Relaxed structures from a DFT study of an adatom of Cr on free-standing monolayer 2H-MoSe2

They can include metastable forms and reference structures, such as a clean host or a free molecule. Learned potentials proposed many of the starting structures, and made any amorphous part.

A slab (CrMo36Se72, charge +1, net moment 5 μB), relaxed in rev-vdW-DF2:
109
Lattice="19.8217 0 0 -9.9108 17.1661 0 0 0 19" pbc="T T F"
Se 0.003 1.897 7.089
Se 3.305 1.903 7.074
Se 6.608 1.908 7.062
Se 9.91 1.908 7.062
Se 13.213 1.903 7.074
Se 16.516 1.897 7.089
Se -1.652 4.759 7.07
Se 1.653 4.765 7.064
Se 4.958 4.767 7.062
Se 8.259 4.768 7.062
Se 11.56 4.767 7.062
Se 14.865 4.765 7.064
Se -3.305 7.628 7.062
Se 0.002 7.628 7.062
Se 3.307 7.63 7.064
Se 6.611 7.63 7.074
Se 9.907 7.63 7.074
Se 13.211 7.63 7.064
Se -4.964 10.495 7.071
Se -1.652 10.492 7.062
Se 1.66 10.495 7.071
Se 4.966 10.494 7.089
Se 8.259 10.491 7.1
Se 11.552 10.494 7.089
Se -6.615 13.359 7.089
Se -3.305 13.354 7.064
Se 0.002 13.354 7.065
Se 3.312 13.359 7.089
Se -8.259 16.212 7.1
Se -4.958 16.216 7.074
Se -1.652 16.215 7.062
Se 1.655 16.216 7.074
Se 4.956 16.212 7.1
Se 6.623 13.36 7.156
Se 9.895 13.36 7.156
Se 8.259 16.194 7.155
Mo 6.611 0.003 8.739
Mo 9.908 0.003 8.739
Mo 1.659 2.867 8.748
Mo 4.96 2.862 8.739
Mo 8.259 2.861 8.735
Mo 11.558 2.862 8.739
Mo 14.859 2.867 8.748
Mo 0.002 5.721 8.737
Mo 3.306 5.721 8.736
Mo 6.608 5.718 8.739
Mo 9.91 5.718 8.739
Mo 13.212 5.721 8.736
Mo 16.516 5.722 8.737
Mo -1.652 8.583 8.733
Mo 1.653 8.582 8.737
Mo 4.954 8.574 8.748
Mo 11.564 8.574 8.748
Mo 14.865 8.582 8.737
Mo -3.303 11.446 8.737
Mo 0 11.446 8.737
Mo -4.947 14.308 8.748
Mo -1.652 14.308 8.736
Mo 1.643 14.308 8.748
Mo 0.024 0.011 8.787
Mo 3.311 0.004 8.76
Mo 13.207 0.004 8.761
Mo 16.495 0.011 8.787
Mo -1.652 2.859 8.756
Mo 8.259 8.574 8.761
Mo -6.609 11.445 8.757
Mo 3.305 11.445 8.757
Mo 6.609 11.418 8.787
Mo 9.909 11.418 8.787
Mo -8.237 14.32 8.787
Mo 4.934 14.32 8.787
Mo 8.259 14.305 8.847
Se 0.016 1.942 10.436
Se 3.316 1.921 10.422
Se 6.612 1.91 10.412
Se 9.906 1.91 10.412
Se 13.202 1.921 10.422
Se 16.502 1.942 10.436
Se -1.652 4.779 10.415
Se 1.656 4.778 10.414
Se 4.957 4.768 10.411
Se 8.259 4.763 10.412
Se 11.561 4.768 10.411
Se 14.862 4.779 10.414
Se -3.302 7.63 10.408
Se -0.002 7.63 10.408
Se 3.297 7.621 10.414
Se 6.602 7.611 10.422
Se 9.916 7.612 10.422
Se 13.221 7.621 10.414
Se -4.946 10.485 10.415
Se -1.652 10.488 10.408
Se 1.643 10.485 10.415
Se 4.934 10.459 10.436
Se 11.584 10.459 10.436
Se -6.569 13.348 10.436
Se -3.293 13.35 10.414
Se -0.011 13.35 10.414
Se 3.266 13.348 10.436
Se -4.937 16.217 10.422
Se -1.652 16.214 10.411
Se 1.633 16.217 10.422
Se 8.259 10.457 10.455
Se 6.518 13.3 10.486
Se 10 13.3 10.485
Se -8.23 16.229 10.454
Se 4.927 16.229 10.454
Se 8.259 16.315 10.485
Cr 8.259 14.305 11.938

A slab (CrMo36Se72, net moment 6 μB), relaxed in rev-vdW-DF2:
109
Lattice="19.8217 0 0 -9.9108 17.1661 0 0 0 19" pbc="T T F"
Se 0 1.889 7.038
Se 3.302 1.906 7.001
Se 6.605 1.908 6.984
Se 9.911 1.907 6.977
Se 13.217 1.908 6.984
Se 16.52 1.907 7.001
Se -1.652 4.758 6.996
Se 1.652 4.758 6.996
Se 4.955 4.766 6.984
Se 8.259 4.768 6.976
Se 11.563 4.768 6.976
Se 14.867 4.766 6.984
Se -3.303 7.628 6.98
Se 0 7.623 6.984
Se 3.303 7.628 6.98
Se 6.607 7.629 6.977
Se 9.911 7.63 6.976
Se 13.214 7.629 6.977
Se -4.957 10.492 6.98
Se -1.653 10.49 6.979
Se 1.652 10.49 6.979
Se 4.957 10.492 6.98
Se 8.261 10.492 6.983
Se 11.561 10.492 6.984
Se -6.616 13.356 6.996
Se -3.309 13.355 6.984
Se 0 13.352 6.979
Se 3.309 13.355 6.984
Se 6.616 13.356 6.996
Se 9.911 13.353 7.001
Se -8.275 16.222 7.037
Se -4.964 16.218 6.996
Se -1.654 16.213 6.98
Se 1.654 16.213 6.98
Se 4.964 16.218 6.996
Se 8.275 16.222 7.037
Mo 9.911 5.722 8.648
Mo 0 0 8.729
Mo 3.314 0.012 8.682
Mo 6.612 0.002 8.658
Mo 9.911 0.001 8.651
Mo 13.209 0.002 8.658
Mo 16.508 0.012 8.682
Mo 1.667 2.864 8.682
Mo 4.962 2.865 8.662
Mo 8.261 2.862 8.651
Mo 11.561 2.862 8.651
Mo 14.86 2.865 8.662
Mo 18.155 2.864 8.682
Mo -3.308 5.726 8.658
Mo 0 5.721 8.665
Mo 3.308 5.726 8.658
Mo 6.61 5.723 8.651
Mo 13.212 5.723 8.651
Mo -4.956 8.583 8.651
Mo -1.652 8.583 8.653
Mo 1.652 8.583 8.653
Mo 4.956 8.583 8.651
Mo 8.259 8.58 8.651
Mo 11.563 8.581 8.651
Mo -3.304 11.444 8.653
Mo 0 11.444 8.651
Mo 3.303 11.444 8.653
Mo 6.606 11.439 8.658
Mo 9.911 11.437 8.662
Mo 13.216 11.439 8.658
Mo -4.957 14.306 8.665
Mo -1.651 14.305 8.653
Mo 1.651 14.305 8.653
Mo 4.957 14.306 8.665
Mo 8.264 14.291 8.682
Mo 11.558 14.29 8.682
Se 6.617 1.911 10.33
Se 9.911 1.908 10.324
Se 13.204 1.911 10.33
Se -1.661 4.787 10.341
Se 1.661 4.787 10.341
Se 4.963 4.775 10.33
Se 8.262 4.77 10.323
Se 11.56 4.77 10.323
Se 14.858 4.775 10.33
Se -3.306 7.635 10.327
Se 0 7.635 10.329
Se 3.306 7.635 10.326
Se 6.608 7.629 10.324
Se 9.911 7.626 10.322
Se 13.213 7.629 10.324
Se -4.952 10.486 10.327
Se -1.651 10.491 10.325
Se 1.651 10.491 10.325
Se 4.952 10.486 10.326
Se 8.257 10.48 10.33
Se 11.565 10.48 10.33
Se -6.595 13.334 10.341
Se -3.299 13.349 10.329
Se 3.299 13.349 10.329
Se 6.595 13.334 10.341
Se 0 13.35 10.325
Se -4.935 16.211 10.341
Se -1.646 16.212 10.327
Se 1.646 16.212 10.327
Se 4.934 16.211 10.341
Se 3.325 1.919 10.357
Se 16.497 1.919 10.357
Se 0 1.968 10.398
Se 9.911 13.327 10.357
Se -8.207 16.182 10.398
Se 8.206 16.182 10.398
Cr 0 -0.001 12.024
